Relaxed crystal structures

Cu2NiSnS4 (I-4), relaxed in r2SCAN:
{"group": "I-4", "cell": {"a": 5.376, "c": 10.539}, "sites": [["Cu", "2a", 0, 0, 0], ["Cu", "2c", 0, 0.5, 0.25], ["Ni", "2b", 0, 0, 0.5], ["Sn", "2d", 0, 0.5, 0.75], ["S", "8g", 0.2337, 0.2603, 0.3842]]}

Cu2CoMnS4 (I-4), relaxed in r2SCAN:
{"group": "I-4", "cell": {"a": 5.228, "c": 10.506}, "sites": [["Cu", "2a", 0, 0, 0], ["Cu", "2c", 0, 0.5, 0.25], ["Mn", "2b", 0, 0, 0.5], ["Co", "2d", 0, 0.5, 0.75], ["S", "8g", 0.2552, 0.2466, 0.3725]]}

Cu2MnFeS4 (I-4), relaxed in r2SCAN:
{"group": "I-4", "cell": {"a": 5.287, "c": 10.566}, "sites": [["Cu", "2a", 0, 0, 0], ["Cu", "2c", 0, 0.5, 0.25], ["Mn", "2b", 0, 0, 0.5], ["Fe", "2d", 0, 0.5, 0.75], ["S", "8g", 0.2533, 0.2509, 0.3731]]}

Cu2MnFeS4 (P-421m), relaxed in r2SCAN:
{"group": "P-42_1m", "cell": {"a": 5.305, "c": 10.552}, "sites": [["Mn", "2a", 0, 0, 0], ["Cu", "2b", 0, 0, 0.5], ["Fe", "2c", 0, 0.5, 0.2602], ["Cu", "2c", 0, 0.5, 0.7394], ["S", "4e", 0.2468, 0.7468, 0.1368], ["S", "4e", 0.2518, 0.7518, 0.62]]}

Cu2CoMnS4 (P-421m), relaxed in r2SCAN:
{"group": "P-42_1m", "cell": {"a": 5.231, "c": 10.583}, "sites": [["Co", "2a", 0, 0, 0], ["Cu", "2b", 0, 0, 0.5], ["Mn", "2c", 0, 0.5, 0.2521], ["Cu", "2c", 0, 0.5, 0.7488], ["S", "4e", 0.255, 0.755, 0.1202], ["S", "4e", 0.247, 0.747, 0.6226]]}

Cu2MnFeS4 (P1), relaxed in r2SCAN:
{"group": "P1", "cell": {"a": 5.3, "b": 6.474, "c": 9.891, "alpha": 77.57, "beta": 74.4, "gamma": 65.86}, "sites": [["Fe", "1a", 0, 0, 0], ["Cu", "1a", 0.2615, 0.37, 0.1225], ["Mn", "1a", 0.5025, 0.7477, 0.2465], ["Cu", "1a", 0.7566, 0.1283, 0.3753], ["Fe", "1a", 0.0069, 0.4938, 0.5014], ["Mn", "1a", 0.2494, 0.8704, 0.6305], ["Cu", "1a", 0.5063, 0.2495, 0.7539], ["Cu", "1a", 0.7478, 0.6177, 0.878], ["S", "1a", 0.1158, 0.0699, 0.1834], ["S", "1a", 0.3722, 0.427, 0.3148], ["S", "1a", 0.6427, 0.8075, 0.4392], ["S", "1a", 0.8701, 0.1934, 0.5628], ["S", "1a", 0.1224, 0.5489, 0.6902], ["S", "1a", 0.3802, 0.9376, 0.8225], ["S", "1a", 0.6328, 0.3068, 0.9389], ["S", "1a", 0.8961, 0.6846, 0.0551]]}

Cu2MnFeS4 (Pm), relaxed in r2SCAN:
{"group": "Pm", "cell": {"a": 7.458, "b": 3.768, "c": 5.277, "beta": 90.18}, "sites": [["Cu", "1a", 0, 0, 0.005], ["Cu", "1b", 0.2389, 0.5, 0.5089], ["Mn", "1a", 0.4955, 0, 0.9827], ["Fe", "1b", 0.7515, 0.5, 0.4761], ["S", "1b", 0.9995, 0.5, 0.2409], ["S", "1a", 0.2373, 0, 0.7399], ["S", "1b", 0.4939, 0.5, 0.2533], ["S", "1a", 0.7547, 0, 0.7326]]}

Cu2MnFeS4 (Pmn21), relaxed in r2SCAN:
{"group": "Pmn2_1", "cell": {"a": 3.762, "b": 14.914, "c": 5.29}, "sites": [["Cu", "2a", 0, 0.0593, 0.005], ["Fe", "2a", 0, 0.8158, 0.9811], ["Mn", "2a", 0, 0.3123, 0.9863], ["Cu", "2a", 0, 0.5598, 0.0156], ["S", "2a", 0, 0.939, 0.7422], ["S", "2a", 0, 0.1822, 0.7372], ["S", "2a", 0, 0.6875, 0.7576], ["S", "2a", 0, 0.442, 0.7474]]}

Cu2MnFeS4 (Pmn21), relaxed in r2SCAN:
{"group": "Pmn2_1", "cell": {"a": 3.709, "b": 12.938, "c": 6.222}, "sites": [["Cu", "2a", 0, 0.0347, 0.0086], ["Fe", "2a", 0, 0.2027, 0.4945], ["Mn", "2a", 0, 0.7053, 0.4926], ["Cu", "2a", 0, 0.5349, 0], ["S", "2a", 0, 0.0409, 0.372], ["S", "2a", 0, 0.1999, 0.8571], ["S", "2a", 0, 0.7071, 0.8727], ["S", "2a", 0, 0.5364, 0.361]]}

Cu2MnFeS4 (Cm), relaxed in r2SCAN:
{"group": "Cm", "cell": {"a": 12.42, "b": 3.717, "c": 13.033, "beta": 99.58}, "sites": [["Cu", "2a", 0, 0, 0], ["Cu", "2a", 0.7477, 0, 0.1194], ["Fe", "2a", 0.5005, 0, 0.2398], ["Mn", "2a", 0.253, 0, 0.367], ["Cu", "2a", -0.002, 0, 0.4973], ["Cu", "2a", 0.7465, 0, 0.6223], ["Mn", "2a", 0.5002, 0, 0.7406], ["Fe", "2a", 0.2526, 0, 0.8715], ["S", "2a", 0.5641, 0, 0.0885], ["S", "2a", 0.3166, 0, 0.2072], ["S", "2a", 0.0572, 0, 0.3351], ["S", "2a", 0.814, 0, 0.47], ["S", "2a", 0.564, 0, 0.5821], ["S", "2a", 0.3084, 0, 0.715], ["S", "2a", 0.0665, 0, 0.8453], ["S", "2a", 0.8123, 0, 0.9623]]}
